Relaxed structures from a DFT study of W on Si's site in GeSi3 (P-4m2)

They can include metastable forms and reference structures, such as a clean host or a free molecule. Learned potentials proposed many of the starting structures, and made any amorphous part.

A periodic cell (Ge12Si35W, charge +2), relaxed in r2SCAN:
48
Lattice="-3.8855 -7.7711 -5.4926 3.8855 -7.7711 5.4926 -7.7711 3.8855 5.4926" pbc="T T T"
Si -3.434 -5.837 -3.752
Si -5.665 -5.841 -2.732
Si -2.154 -7.922 -1.488
Si -2.139 -3.726 -1.458
Si -5.847 -7.781 -1.418
Si -5.817 -3.885 -1.438
Si -1.892 -11.723 -1.32
Ge -7.764 -3.962 -0.074
Ge -3.872 -11.67 0.01
Ge -3.97 -7.808 0.06
Ge -3.971 -3.864 0.059
Ge -11.562 -3.839 0.113
Si -7.864 -1.94 1.211
Si -3.887 -9.749 1.435
Si -0.018 -9.669 1.367
Si -7.783 -5.848 1.386
Si -3.894 -5.835 1.408
Si -0.025 -5.822 1.401
Si -0.087 -1.996 1.357
Si -3.982 -1.912 1.416
Si -1.931 -9.698 2.745
Si -9.749 -5.979 2.681
Si -5.851 -5.825 2.736
Si -1.952 -5.814 2.741
Si -5.831 -9.723 2.758
Si -2.008 -1.961 2.756
Si -5.963 -1.937 2.775
W -9.063 -1.939 3.256
Si -5.839 -11.666 4.082
Si -5.82 -7.769 4.081
Si -1.897 -7.754 4.066
Si -5.828 -3.892 4.082
Si -1.935 -3.892 4.095
Si -5.834 0.015 4.073
Si 1.997 -7.703 4.179
Ge -3.849 -7.693 5.421
Ge -7.824 -3.813 5.385
Ge -7.819 -0.071 5.38
Ge 0.011 -7.75 5.503
Ge -3.878 -3.876 5.483
Ge -3.895 -0.019 5.484
Ge -7.662 -7.827 5.6
Si -3.833 -5.811 6.888
Si 0.111 -5.825 6.91
Si -3.879 -1.95 6.898
Si -1.876 -5.83 8.226
Si -5.802 -5.679 8.185
Si -5.82 -1.941 8.234

A periodic cell (Ge12Si35W, atomic moments summing to 1.6 μB), relaxed in r2SCAN:
48
Lattice="-3.8855 -7.7711 -5.4926 3.8855 -7.7711 5.4926 -7.7711 3.8855 5.4926" pbc="T T T"
Si -5.853 -5.833 -2.749
W -1.943 -5.816 -2.717
Si -1.947 -11.664 -1.416
Si -5.829 -7.768 -1.407
Si -1.946 -7.846 -1.351
Si -5.826 -3.89 -1.416
Si -1.944 -3.796 -1.342
Ge -3.881 -11.656 0.002
Ge -3.91 -7.783 0.03
Ge -7.764 -3.902 -0.018
Ge -3.908 -3.875 0.03
Si -0.058 -13.601 1.368
Si -3.902 -9.729 1.418
Si -0.001 -9.724 1.406
Si -7.764 -5.832 1.39
Si -3.884 -5.829 1.409
Si 0.002 -5.824 1.395
Si -7.717 -1.939 1.364
Si -3.88 -1.931 1.417
Si 0.008 -1.927 1.413
Si -1.945 -9.716 2.745
Si -9.705 -5.838 2.731
Si -5.83 -5.826 2.746
Si -1.933 -5.82 2.741
Si -5.841 -9.724 2.757
Si -5.811 -1.938 2.761
Si -1.929 -1.938 2.754
Si -5.836 -11.665 4.089
Si -5.829 -7.771 4.08
Si -1.932 -7.767 4.069
Si 1.928 -7.763 4.082
Si -5.823 -3.887 4.088
Si -1.934 -3.884 4.085
Si -5.829 0.007 4.086
Ge -7.776 -7.751 5.472
Ge -3.874 -7.751 5.47
Ge -0.006 -7.773 5.496
Ge 3.872 -7.791 5.476
Ge -7.753 -3.896 5.51
Ge -3.879 -3.886 5.488
Ge -7.75 0.021 5.509
Ge -3.885 -0.001 5.488
Si -3.887 -5.826 6.885
Si -0.016 -5.83 6.888
Si -3.888 -1.945 6.887
Si -5.83 -5.813 8.222
Si -1.952 -5.829 8.236
Si -5.831 -1.942 8.231

A periodic cell (Ge12Si35W, charge -2), relaxed in r2SCAN:
48
Lattice="-3.8855 -7.7711 -5.4926 3.8855 -7.7711 5.4926 -7.7711 3.8855 5.4926" pbc="T T T"
Si -5.852 -5.838 -2.765
W -2.002 -5.808 -2.786
Si -1.947 -9.669 -2.742
Si -1.961 -11.635 -1.451
Si -5.82 -7.763 -1.405
Si -1.938 -7.728 -1.396
Si -5.822 -3.9 -1.432
Si -1.931 -3.901 -1.379
Ge -3.883 -11.655 -0.001
Ge -0.03 -11.648 -0.032
Ge -3.877 -7.783 0.026
Ge -0.012 -7.797 0.019
Ge -7.759 -3.88 -0.021
Ge -3.885 -3.87 0.015
Ge 0.005 -3.842 0.015
Si -0.069 -13.622 1.34
Si -3.921 -9.729 1.424
Si 0 -9.743 1.406
Si -7.785 -5.817 1.392
Si -3.9 -5.818 1.403
Si -0.006 -5.816 1.371
Si -7.787 -1.943 1.403
Si -3.903 -1.933 1.426
Si 0.005 -1.915 1.418
Si 1.933 -9.754 2.747
Si -1.949 -9.721 2.738
Si -5.84 -5.826 2.741
Si -1.935 -5.813 2.723
Si 1.911 -5.825 2.739
Si -5.86 -9.729 2.758
Si -5.843 -1.931 2.751
Si -1.94 -1.93 2.753
Si -1.939 -7.755 4.046
Si 1.919 -7.791 4.039
Si -5.844 -11.67 4.084
Si -5.843 -7.769 4.074
Si -5.849 -3.885 4.081
Si -1.949 -3.883 4.082
Si -5.844 0.01 4.079
Ge -3.874 -7.779 5.467
Ge -0.006 -7.778 5.484
Ge 3.85 -7.806 5.453
Ge -3.903 -3.897 5.491
Ge -3.893 0.012 5.484
Si -3.913 -5.846 6.881
Si -0.027 -5.837 6.889
Si -3.91 -1.942 6.883
Si -1.97 -5.827 8.226

A periodic cell (Ge12Si35W, charge -1, atomic moments summing to 0.8 μB), relaxed in r2SCAN:
48
Lattice="-3.8855 -7.7711 -5.4926 3.8855 -7.7711 5.4926 -7.7711 3.8855 5.4926" pbc="T T T"
Si -5.85 -5.837 -2.745
W -1.982 -5.804 -2.713
Si -1.943 -11.65 -1.425
Si -5.81 -7.766 -1.398
Si -1.934 -7.804 -1.393
Si -5.817 -3.894 -1.419
Si -1.924 -3.819 -1.373
Ge -3.873 -11.655 0.008
Ge -7.766 -7.766 -0.005
Ge -3.876 -7.786 0.036
Ge 0.002 -7.791 0.017
Ge -7.756 -3.876 -0.017
Ge -3.884 -3.874 0.025
Si -0.051 -13.609 1.392
Si -3.904 -9.73 1.433
Si 0.001 -9.734 1.405
Si -7.765 -5.819 1.386
Si -3.885 -5.823 1.413
Si 0.004 -5.819 1.382
Si -7.777 -1.944 1.419
Si -3.898 -1.935 1.432
Si 0.004 -1.914 1.426
Si -1.938 -9.72 2.746
Si -9.702 -5.822 2.73
Si -5.83 -5.827 2.743
Si -1.925 -5.815 2.735
Si 1.931 -5.826 2.737
Si -5.847 -9.729 2.757
Si -5.837 -1.935 2.767
Si -1.935 -1.932 2.76
Si -5.833 -11.67 4.085
Si -5.827 -7.771 4.074
Si -1.927 -7.761 4.057
Si 1.936 -7.774 4.069
Si -5.835 -3.889 4.088
Si -1.932 -3.883 4.087
Si -5.832 0.009 4.086
Ge -7.772 -7.766 5.472
Ge -3.866 -7.786 5.47
Ge 0.001 -7.782 5.494
Ge -3.886 -3.893 5.489
Ge -7.754 0.039 5.513
Si -3.889 -5.845 6.876
Si -0.015 -5.838 6.892
Si -3.893 -1.946 6.885
Si -5.825 -5.826 8.215
Si -1.956 -5.83 8.231
Ge -3.895 -3.899 10.968

A periodic cell (Ge12Si35W, charge +1, atomic moments summing to 0.9 μB), relaxed in r2SCAN:
48
Lattice="-3.8855 -7.7711 -5.4926 3.8855 -7.7711 5.4926 -7.7711 3.8855 5.4926" pbc="T T T"
Si -3.637 -5.856 -3.875
Si -5.741 -5.836 -2.737
Si -1.906 -11.73 -1.357
Si -2.184 -7.996 -1.414
Si -5.847 -7.776 -1.412
Si -5.822 -3.889 -1.422
Si -2.082 -3.696 -1.384
Ge -3.873 -11.669 0.012
Ge -7.756 -3.908 -0.021
Ge -3.998 -7.819 0.101
Ge -11.603 -3.855 0.066
Ge -3.952 -3.863 0.064
Si -0.03 -9.668 1.345
Si -7.705 -1.945 1.342
Si -7.739 -5.838 1.385
Si -3.877 -5.832 1.423
Si -0.029 -5.803 1.364
Si -0.001 -1.961 1.378
Si -3.844 -1.911 1.423
Si -3.913 -9.765 1.462
Si -1.936 -9.701 2.748
Si -9.697 -5.964 2.683
Si -1.931 -5.82 2.749
Si -5.786 -1.913 2.715
Si -5.855 -9.73 2.779
Si -5.825 -5.832 2.757
Si -1.907 -1.952 2.755
W -9.367 -1.975 3.135
Si -5.818 -3.861 4.042
Si -5.828 -11.666 4.104
Si -5.819 -7.775 4.101
Si -1.911 -7.76 4.083
Si 1.981 -7.721 4.127
Si -1.932 -3.887 4.093
Si -5.816 0.016 4.054
Ge -7.819 -3.806 5.368
Ge -7.784 -0.004 5.401
Ge 0.026 -7.759 5.499
Ge -3.86 -7.748 5.473
Ge -3.891 -3.883 5.485
Ge -3.897 -0.009 5.487
Ge -7.71 -7.812 5.568
Si -3.847 -5.821 6.886
Si 0.07 -5.829 6.904
Si -3.889 -1.947 6.889
Si -1.896 -5.814 8.23
Si -5.827 -5.718 8.17
Si -5.84 -1.951 8.212

A periodic cell (Ge12Si35W, charge +2), relaxed in r2SCAN:
48
Lattice="-3.8855 -7.7711 -5.4926 3.8855 -7.7711 5.4926 -7.7711 3.8855 5.4926" pbc="T T T"
Si -5.932 -5.985 -2.788
Si -2.029 -11.631 -1.488
Si -5.739 -3.9 -1.482
Si -2.007 -3.879 -1.5
Si -1.938 -7.86 -1.355
Si -5.858 -7.842 -1.343
Ge -7.741 -3.956 -0.068
Ge -3.894 -7.781 0.008
Ge -3.87 -3.89 -0.004
Ge -0.027 -3.907 -0.036
Ge 0 -15.108 0.286
Si -7.657 -1.984 1.32
Si -3.875 -9.728 1.394
Si -0.019 -5.877 1.402
Si -7.763 -5.846 1.39
Si -3.866 -5.833 1.379
Si -3.883 -1.945 1.408
Si -0.047 -1.829 1.374
Si 0.042 -9.863 1.562
W 0.013 -12.851 1.868
Si -5.822 -9.719 2.728
Si -9.738 -5.807 2.674
Si -5.805 -5.791 2.7
Si -1.946 -5.833 2.747
Si -9.582 -2.102 2.686
Si -1.95 -1.954 2.743
Si -1.967 -9.7 2.768
Si -5.81 -1.953 2.766
Si -5.726 -7.745 3.999
Si -1.948 -7.757 4.098
Si -5.816 -3.904 4.092
Si -1.943 -3.895 4.08
Si -5.844 0.005 4.083
Si -5.887 -11.572 4.177
Si 1.986 -7.652 4.222
Ge -7.755 -7.796 5.23
Ge -3.88 -7.758 5.516
Ge -0.025 -7.768 5.518
Ge -7.748 -4.012 5.511
Ge -3.878 -3.891 5.488
Ge -0.013 -3.885 5.491
Ge -3.926 -0.024 5.519
Si -3.888 -5.812 6.905
Si -0.109 -5.811 6.901
Si -3.889 -1.966 6.897
Si -5.832 -1.947 8.221
Si -2.012 -5.772 8.321
Si -5.752 -5.742 8.335

A periodic cell (Ge12Si35W, atomic moments summing to 1.6 μB), relaxed in r2SCAN:
48
Lattice="-3.8855 -7.7711 -5.4926 3.8855 -7.7711 5.4926 -7.7711 3.8855 5.4926" pbc="T T T"
Si -5.883 -5.831 -2.702
Si -1.957 -11.643 -1.431
Si -5.84 -7.785 -1.379
Si -1.929 -7.787 -1.383
Si -5.837 -3.872 -1.385
Si -1.929 -3.867 -1.388
Ge -3.882 -11.651 -0.004
Ge -3.88 -7.77 0.007
Ge -7.777 -3.879 0.013
Ge -3.877 -3.873 -0.002
W 0.002 -13.61 1.373
Si -3.881 -9.714 1.398
Si -0.005 -9.715 1.417
Si -7.77 -5.826 1.4
Si -3.871 -5.816 1.387
Si 0.003 -5.83 1.407
Si -7.749 -1.937 1.405
Si -3.876 -1.941 1.405
Si 0.001 -1.947 1.418
Si -5.827 -9.715 2.737
Si -9.712 -5.812 2.741
Si -5.81 -5.812 2.725
Si 1.939 -5.834 2.749
Si -1.948 -9.715 2.756
Si -1.94 -5.827 2.751
Si -9.653 -1.941 2.787
Si -5.813 -1.94 2.751
Si -1.941 -1.937 2.756
Si -5.807 -11.67 4.055
Si -5.802 -7.757 4.053
Si -1.94 -7.773 4.09
Si 1.92 -7.794 4.064
Si -5.824 -3.885 4.085
Si -1.94 -3.883 4.087
Si -5.824 0.002 4.085
Ge -7.764 -7.703 5.426
Ge -3.883 -7.776 5.491
Ge 0.001 -7.778 5.494
Ge -7.76 -3.884 5.504
Ge -3.884 -3.885 5.49
Ge -7.759 -0.002 5.501
Ge -3.899 -0.007 5.513
Si -3.893 -5.832 6.88
Si -0.011 -5.831 6.876
Si -3.893 -1.953 6.899
Si -5.83 -5.848 8.225
Si -1.945 -5.84 8.219
Ge -3.887 -3.968 10.912

A periodic cell (Ge12Si35W, charge -2), relaxed in r2SCAN:
48
Lattice="-3.8855 -7.7711 -5.4926 3.8855 -7.7711 5.4926 -7.7711 3.8855 5.4926" pbc="T T T"
Si -1.951 -9.69 -2.75
Si -5.817 -5.827 -2.735
Si -1.948 -11.637 -1.441
Si -5.85 -7.766 -1.39
Si -1.92 -7.775 -1.391
Si -5.854 -3.885 -1.392
Si -1.921 -3.86 -1.389
Ge -3.872 -11.659 -0.003
Ge -3.876 -7.775 -0.004
Ge 0.006 -7.79 0.027
Ge -7.786 -3.863 0.02
Ge -3.878 -3.868 -0.012
Ge 0.006 -3.87 0.027
W 0.034 -13.612 1.406
Si -3.884 -9.714 1.395
Si -0.006 -9.747 1.396
Si -7.78 -5.82 1.401
Si -3.871 -5.813 1.378
Si 0.01 -5.832 1.395
Si -7.761 -1.931 1.428
Si -3.864 -1.942 1.406
Si 0.002 -1.916 1.399
Si -5.821 -9.722 2.738
Si 1.927 -9.737 2.733
Si -5.806 -5.814 2.718
Si -1.936 -5.829 2.748
Si -5.805 -1.935 2.744
Si -1.943 -9.721 2.754
Si 1.929 -5.841 2.758
Si -9.671 -1.927 2.788
Si -1.925 -1.929 2.758
Si -5.832 -7.756 4.046
Si -5.829 -11.673 4.056
Si -1.943 -7.779 4.088
Si 1.927 -7.808 4.057
Si -5.832 -3.886 4.08
Si -1.931 -3.877 4.081
Si -5.83 0.005 4.085
Ge -7.785 -7.783 5.454
Ge -3.898 -7.782 5.487
Ge 0.008 -7.776 5.492
Ge -3.884 -3.889 5.49
Ge -3.897 -0.015 5.524
Si -3.899 -5.839 6.886
Si 0.013 -5.839 6.892
Si -3.902 -1.957 6.911
Si -1.933 -5.838 8.209
Ge -3.904 -3.896 10.937

A periodic cell (Ge12Si35W, charge -1, atomic moments summing to 0.9 μB), relaxed in r2SCAN:
48
Lattice="-3.8855 -7.7711 -5.4926 3.8855 -7.7711 5.4926 -7.7711 3.8855 5.4926" pbc="T T T"
Si -1.948 -9.691 -2.755
Si -5.852 -5.837 -2.709
Si -1.948 -11.635 -1.436
Si -5.834 -7.784 -1.388
Si -1.917 -7.777 -1.395
Si -5.854 -3.877 -1.388
Si -1.927 -3.851 -1.386
Ge -3.874 -11.659 -0.002
Ge -3.871 -7.776 -0.004
Ge 0.009 -7.782 0.018
Ge -7.787 -3.869 0.019
Ge -3.883 -3.87 -0.01
W 0.009 -13.598 1.397
Si -3.879 -9.716 1.395
Si -0.005 -9.729 1.403
Si -7.773 -5.827 1.397
Si -3.87 -5.818 1.378
Si 0.009 -5.835 1.395
Si -7.76 -1.939 1.429
Si -3.87 -1.944 1.405
Si 0.005 -1.928 1.394
Si -5.823 -9.723 2.739
Si 1.93 -9.724 2.735
Si -5.808 -5.818 2.724
Si -1.936 -5.831 2.747
Si -5.809 -1.944 2.748
Si -1.944 -9.717 2.756
Si 1.934 -5.832 2.75
Si -9.677 -1.915 2.795
Si -1.928 -1.936 2.75
Si -5.828 -11.676 4.066
Si -5.805 -7.763 4.052
Si -1.942 -7.776 4.09
Si 1.915 -7.789 4.061
Si -5.826 -3.889 4.085
Si -1.932 -3.882 4.082
Si -5.825 -0.001 4.081
Ge -7.76 -7.752 5.429
Ge -3.886 -7.784 5.497
Ge 0.001 -7.774 5.497
Ge -3.881 -3.892 5.489
Ge -7.758 0.003 5.509
Ge -3.893 -0.013 5.51
Si -3.898 -5.838 6.886
Si -0.004 -5.835 6.894
Si -3.894 -1.956 6.902
Si -1.945 -5.841 8.218
Ge -3.909 -3.91 10.929

A periodic cell (Ge12Si35W, charge +1, atomic moments summing to 1 μB), relaxed in r2SCAN:
48
Lattice="-3.8855 -7.7711 -5.4926 3.8855 -7.7711 5.4926 -7.7711 3.8855 5.4926" pbc="T T T"
Si -1.944 -9.695 -2.742
Si -5.869 -5.81 -2.719
Si -1.96 -11.627 -1.394
Si -5.843 -7.759 -1.371
Si -1.935 -7.781 -1.374
Si -1.943 -3.862 -1.386
Si -5.83 -3.849 -1.385
Ge -3.895 -11.628 0.012
Ge -0.017 -11.551 -0.008
Ge -7.779 -7.761 0.027
Ge -3.886 -7.751 0.005
Ge 0.006 -7.727 0.008
Ge -7.77 -3.859 0.011
Ge -3.882 -3.863 0.003
Ge 0.007 -3.866 0.014
W 0.045 -13.582 1.412
Si -3.894 -9.686 1.424
Si -0.016 -9.649 1.437
Si -7.774 -5.806 1.423
Si -3.882 -5.804 1.41
Si 0.001 -5.801 1.424
Si -7.717 -1.913 1.417
Si -3.862 -1.923 1.415
Si -0.002 -1.929 1.437
Si 1.93 -9.712 2.742
Si -5.818 -5.802 2.743
Si -5.837 -9.693 2.765
Si -1.957 -9.68 2.762
Si -1.943 -5.802 2.751
Si 1.934 -5.808 2.769
Si -9.61 -1.945 2.792
Si -5.788 -1.919 2.757
Si -1.939 -1.923 2.765
Si -5.815 -11.653 4.081
Si 1.915 -7.771 4.087
Si -5.827 -7.738 4.098
Si -1.952 -7.743 4.107
Si -5.827 -3.865 4.096
Si -1.953 -3.865 4.113
Si -5.825 0.019 4.109
Ge -0.009 -7.752 5.499
Ge -3.891 -7.744 5.501
Ge -3.896 -3.86 5.505
Si -3.901 -5.809 6.914
Si -0.015 -5.809 6.902
Si -3.898 -1.929 6.934
Si -1.949 -5.822 8.236
Ge -3.896 -3.919 10.954

A periodic cell (Ge12Si35W, charge +1, atomic moments summing to 2.2 μB), relaxed in r2SCAN:
48
Lattice="-3.8855 -7.7711 -5.4926 3.8855 -7.7711 5.4926 -7.7711 3.8855 5.4926" pbc="T T T"
Si -5.888 -5.83 -2.704
Si -1.953 -11.641 -1.422
Si -5.844 -7.781 -1.377
Si -1.926 -7.784 -1.382
Si -5.836 -3.875 -1.383
Si -1.927 -3.87 -1.383
Ge -3.88 -11.652 -0.012
Ge -3.879 -7.775 -0.01
Ge -7.776 -3.873 -0.001
Ge -3.876 -3.87 -0.012
W 0.004 -13.611 1.371
Si -3.881 -9.713 1.41
Si -0.006 -9.708 1.42
Si -7.769 -5.822 1.407
Si -3.871 -5.818 1.394
Si 0.001 -5.832 1.409
Si 0.001 -1.954 1.418
Si -7.75 -1.936 1.412
Si -3.873 -1.941 1.414
Si -5.826 -9.716 2.734
Si -9.712 -5.817 2.732
Si -5.809 -5.813 2.718
Si -1.94 -5.828 2.743
Si 1.934 -5.834 2.747
Si -5.809 -1.939 2.741
Si -1.945 -9.713 2.75
Si -9.65 -1.939 2.785
Si -1.937 -1.94 2.751
Si -5.81 -11.671 4.063
Si -5.807 -7.755 4.061
Si -1.941 -7.773 4.095
Si 1.924 -7.794 4.072
Si -5.824 -3.884 4.092
Si -1.941 -3.883 4.095
Si -5.827 0 4.091
Ge -7.766 -7.695 5.43
Ge -7.771 3.795 5.42
Ge -3.884 -7.771 5.48
Ge 0.004 -7.777 5.482
Ge -7.758 -3.885 5.498
Ge -3.884 -3.886 5.484
Ge -7.759 -0.006 5.497
Ge -3.901 -0.01 5.503
Si -3.897 -5.834 6.895
Si -0.012 -5.833 6.885
Si -3.897 -1.951 6.916
Si -5.835 -5.845 8.222
Si -1.945 -5.839 8.214

A periodic cell (Ge24Si71W, charge -1, atomic moments summing to 0.9 μB), relaxed in r2SCAN:
96
Lattice="7.7711 0 -10.9852 3.8855 11.6566 -5.4926 7.7711 3.8855 10.9852" pbc="T T T"
Si 9.728 9.714 -13.732
Si 9.719 7.775 -12.386
Si 13.598 11.612 -12.392
Si 9.721 11.659 -12.386
Ge 7.772 7.767 -10.986
Ge 11.663 7.764 -10.986
Ge 7.775 11.655 -10.989
Ge 11.662 11.652 -10.974
Si 7.716 1.94 -9.595
Si 7.778 5.829 -9.581
Si 11.655 5.828 -9.582
Si 7.771 9.716 -9.58
Si 11.654 9.704 -9.575
Si 15.537 13.597 -9.586
W 9.712 1.958 -8.244
Si 5.837 5.823 -8.238
Si 9.719 5.862 -8.248
Si 5.83 9.713 -8.238
Si 9.72 9.717 -8.246
Si 13.598 9.707 -8.238
Si 13.602 13.595 -8.239
Si 5.833 3.885 -6.891
Si 9.718 3.948 -6.882
Si 5.832 7.771 -6.893
Si 9.714 7.792 -6.901
Si 13.599 7.771 -6.893
Si 5.833 11.661 -6.898
Si 9.72 11.659 -6.921
Si 13.599 11.657 -6.897
Ge 3.892 3.886 -5.488
Ge 7.771 3.89 -5.475
Ge 11.661 3.897 -5.474
Ge 3.886 7.771 -5.494
Ge 7.779 7.772 -5.492
Ge 11.654 7.775 -5.494
Ge 7.789 11.654 -5.512
Ge 11.652 11.662 -5.503
Ge 15.544 11.654 -5.496
Si 3.893 1.945 -4.086
Si 7.776 1.948 -4.081
Si 3.889 5.835 -4.082
Si 7.77 5.838 -4.079
Si 11.666 5.845 -4.071
Si 3.894 9.719 -4.091
Si 7.776 9.719 -4.089
Si 11.65 9.727 -4.092
Si 15.545 9.721 -4.082
Si 11.673 13.604 -4.084
Si 15.558 13.602 -4.086
Si 5.834 1.943 -2.752
Si 5.834 9.686 -2.756
Si 13.592 9.721 -2.755
Si 13.615 13.598 -2.75
Si 1.951 1.94 -2.749
Si 1.947 5.825 -2.741
Si 5.835 5.829 -2.745
Si 9.716 5.826 -2.741
Si 13.604 5.835 -2.741
Si 9.713 9.712 -2.745
Si 9.741 13.595 -2.739
Si 1.946 3.884 -1.404
Si 5.833 3.891 -1.419
Si 9.713 3.884 -1.399
Si 13.594 3.877 -1.42
Si 5.827 7.761 -1.405
Si 9.715 7.773 -1.398
Si 13.595 7.787 -1.411
Si 9.711 11.657 -1.4
Si 13.6 11.661 -1.403
Ge 3.895 3.883 -0.012
Ge 7.768 3.885 -0.001
Ge 11.66 3.885 -0.001
Ge 7.768 7.77 0.001
Ge 11.659 7.771 0.002
Ge 15.537 7.773 -0.014
Ge 7.768 11.641 0.006
Ge 11.655 11.652 -0.003
Si 3.938 1.934 1.394
Si 7.76 5.831 1.409
Si 11.642 5.832 1.41
Si 7.779 9.709 1.422
Si 11.663 9.716 1.411
Si 11.656 13.598 1.407
Si 5.82 5.824 2.748
Si 9.703 5.824 2.746
Si 9.703 13.588 2.733
Si 13.576 5.825 2.752
Si 9.722 9.701 2.753
Si 5.825 3.885 4.094
Si 9.713 3.885 4.093
Si 9.718 7.767 4.1
Si 9.717 11.654 4.088
Ge 7.77 3.885 5.494
Ge 7.771 7.771 5.496
Si 7.776 5.832 6.904
Ge 7.762 3.879 10.963

A periodic cell (Ge24Si71W, atomic moments summing to 1.6 μB), relaxed in r2SCAN:
96
Lattice="7.7711 0 -10.9852 3.8855 11.6566 -5.4926 7.7711 3.8855 10.9852" pbc="T T T"
Si 9.713 5.83 -13.731
Si 9.722 9.712 -13.728
Si 9.717 7.77 -12.385
Si 13.602 11.589 -12.351
Si 9.713 11.657 -12.39
Ge 7.773 7.775 -10.985
Ge 11.66 7.772 -10.982
Ge 11.642 11.65 -10.97
Si 7.701 1.948 -9.617
Si 7.771 5.835 -9.58
Si 11.655 5.831 -9.58
Si 7.769 9.715 -9.582
Si 11.655 9.707 -9.571
Si 15.537 13.596 -9.581
W 9.714 1.948 -8.236
Si 5.831 5.832 -8.234
Si 9.713 5.864 -8.241
Si 5.827 9.716 -8.239
Si 9.712 9.719 -8.241
Si 13.603 9.716 -8.236
Si 5.824 3.889 -6.894
Si 9.718 3.958 -6.854
Si 5.83 7.775 -6.893
Si 9.713 7.792 -6.891
Si 13.6 7.773 -6.893
Si 5.83 11.658 -6.898
Si 9.722 11.657 -6.906
Si 13.6 11.658 -6.894
Ge 3.888 0.001 -5.492
Ge 3.886 3.886 -5.487
Ge 7.756 3.895 -5.476
Ge 11.676 3.895 -5.471
Ge 3.887 7.772 -5.491
Ge 7.773 7.771 -5.49
Ge 11.657 7.773 -5.491
Ge 7.779 11.641 -5.506
Ge 11.656 11.662 -5.493
Ge 15.545 11.659 -5.493
Si 3.889 1.942 -4.089
Si 7.773 1.943 -4.089
Si 3.884 5.829 -4.09
Si 7.768 5.838 -4.079
Si 11.669 5.84 -4.074
Si 3.888 9.713 -4.09
Si 7.773 9.71 -4.088
Si 11.655 9.718 -4.095
Si 15.543 9.716 -4.091
Si 11.686 13.602 -4.088
Si 15.555 13.601 -4.089
Si 13.597 9.727 -2.755
Si 1.948 1.946 -2.743
Si 5.831 1.945 -2.747
Si 9.712 1.944 -2.743
Si 5.826 5.825 -2.747
Si 9.717 5.83 -2.745
Si 13.61 5.836 -2.736
Si 5.83 9.684 -2.75
Si 9.716 9.716 -2.747
Si 9.752 13.601 -2.741
Si 13.619 13.603 -2.742
Si 1.943 3.888 -1.403
Si 5.838 3.889 -1.411
Si 9.715 3.887 -1.402
Si 13.592 3.879 -1.413
Si 5.828 7.754 -1.4
Si 9.715 7.773 -1.404
Si 13.591 7.789 -1.411
Si 9.719 11.656 -1.402
Si 13.602 11.661 -1.401
Ge 3.893 3.902 -0.014
Ge 7.773 3.888 0.002
Ge 11.658 3.888 0.002
Ge 7.772 7.773 -0.001
Ge 11.656 7.772 0.002
Ge 15.535 7.792 -0.014
Ge 7.789 11.646 0.018
Ge 11.659 11.654 0.002
Si 3.957 1.943 1.369
Si 7.762 5.831 1.403
Si 11.63 5.829 1.405
Si 7.784 9.703 1.419
Si 11.661 9.712 1.407
Si 11.656 13.598 1.402
Si 5.824 5.832 2.748
Si 9.71 13.594 2.74
Si 9.696 5.829 2.752
Si 13.564 5.831 2.751
Si 9.724 9.709 2.757
Si 5.832 3.889 4.09
Si 9.714 3.888 4.095
Si 9.714 7.768 4.098
Si 9.716 11.656 4.09
Ge 7.77 3.888 5.496
Ge 7.77 7.771 5.497
Ge 11.651 15.531 5.477
Si 7.777 5.829 6.9

A periodic cell (Ge24Si71W, charge -1, atomic moments summing to 0.8 μB), relaxed in r2SCAN:
96
Lattice="7.7711 0 -10.9852 3.8855 11.6566 -5.4926 7.7711 3.8855 10.9852" pbc="T T T"
Si 9.728 9.715 -13.729
Si 9.719 7.77 -12.387
Si 13.6 11.604 -12.392
Si 9.723 11.657 -12.386
Ge 7.773 7.769 -10.986
Ge 11.663 7.773 -10.981
Ge 11.664 11.641 -10.974
Ge 7.779 11.656 -10.987
Si 7.719 1.947 -9.583
Si 7.775 5.826 -9.585
Si 11.653 5.824 -9.588
Si 7.771 9.713 -9.584
Si 11.653 9.706 -9.568
Si 15.535 13.592 -9.587
W 9.717 1.943 -8.239
Si 5.837 5.827 -8.235
Si 9.715 5.861 -8.245
Si 5.829 9.716 -8.238
Si 9.715 9.718 -8.24
Si 13.604 9.712 -8.233
Si 5.839 3.886 -6.889
Si 9.719 3.94 -6.894
Si 5.833 7.772 -6.895
Si 9.711 7.789 -6.897
Si 13.597 7.767 -6.894
Si 5.831 11.656 -6.896
Si 9.718 11.658 -6.915
Si 13.599 11.659 -6.895
Ge 3.896 3.884 -5.488
Ge 7.781 3.901 -5.479
Ge 11.653 3.896 -5.474
Ge 3.888 7.774 -5.493
Ge 7.776 7.77 -5.49
Ge 11.653 7.766 -5.49
Ge 7.785 11.659 -5.505
Ge 11.652 11.664 -5.498
Ge 15.545 11.658 -5.494
Si 3.89 1.941 -4.088
Si 7.774 1.941 -4.098
Si 3.885 5.83 -4.091
Si 7.768 5.839 -4.076
Si 11.672 5.833 -4.069
Si 3.89 9.72 -4.099
Si 7.773 9.716 -4.097
Si 11.649 9.718 -4.101
Si 15.544 9.714 -4.091
Si 11.679 13.601 -4.086
Si 15.558 13.601 -4.088
Si 5.838 1.946 -2.754
Si 5.83 9.686 -2.76
Si 13.591 9.726 -2.76
Si 1.949 1.944 -2.741
Si 9.711 1.944 -2.747
Si 1.944 5.827 -2.744
Si 5.829 5.833 -2.747
Si 9.718 5.832 -2.742
Si 13.611 5.839 -2.734
Si 9.711 9.719 -2.749
Si 9.746 13.598 -2.737
Si 13.617 13.602 -2.744
Si 1.946 3.888 -1.401
Si 5.833 3.893 -1.421
Si 9.718 3.886 -1.402
Si 13.599 3.875 -1.42
Si 5.827 7.761 -1.405
Si 9.714 7.776 -1.401
Si 13.599 7.792 -1.414
Si 9.708 11.655 -1.397
Si 13.6 11.658 -1.403
Ge 3.9 3.883 -0.013
Ge 7.768 3.884 -0.004
Ge 11.664 3.887 -0.001
Ge 15.534 3.894 -0.013
Ge 7.769 7.776 0.003
Ge 11.66 7.768 0
Ge 15.535 7.774 -0.011
Ge 7.764 11.641 0.011
Ge 11.654 11.652 0
Si 3.94 1.942 1.401
Si 7.758 5.827 1.4
Si 11.636 5.827 1.411
Si 7.786 9.707 1.423
Si 11.665 9.709 1.407
Si 11.656 13.596 1.401
Si 5.819 5.825 2.746
Si 9.695 5.828 2.749
Si 9.703 13.592 2.733
Si 13.57 5.83 2.756
Si 9.726 9.705 2.759
Si 5.819 3.884 4.094
Si 9.715 3.887 4.095
Si 9.72 7.766 4.101
Si 9.718 11.656 4.088
Ge 7.765 3.886 5.491
Ge 7.771 7.768 5.495
Si 7.778 5.826 6.901
